Relaxed surfaces of NbTi2Se (P4/nmm)

Miller indices refer to the conventional cell with roughly a = 3.3 Å, c = 13.4 Å. A slab's termination, or an adsorbate's site, needn't be the most stable one. Unless it was free, the lattice is the bulk crystal's, which may come from another functional.

A (001) slab (4 Nb, 4 Se and 8 Ti atoms), relaxed in r2SCAN:
16
Lattice="4.7514 0 0 0 4.765 0 0 0 24.8242" pbc="T T F"
Se 3.564 0 7.388
Se 1.188 2.382 7.388
Ti 1.188 0 8.393
Ti 3.564 2.382 8.393
Ti 3.564 0 10.095
Ti 1.188 2.382 10.095
Nb 1.188 0 11.662
Nb 3.564 2.382 11.662
Nb 3.564 0 13.162
Nb 1.188 2.382 13.162
Ti 1.188 0 14.729
Ti 3.564 2.382 14.729
Ti 3.564 0 16.431
Ti 1.188 2.382 16.431
Se 1.188 0 17.436
Se 3.564 2.382 17.436
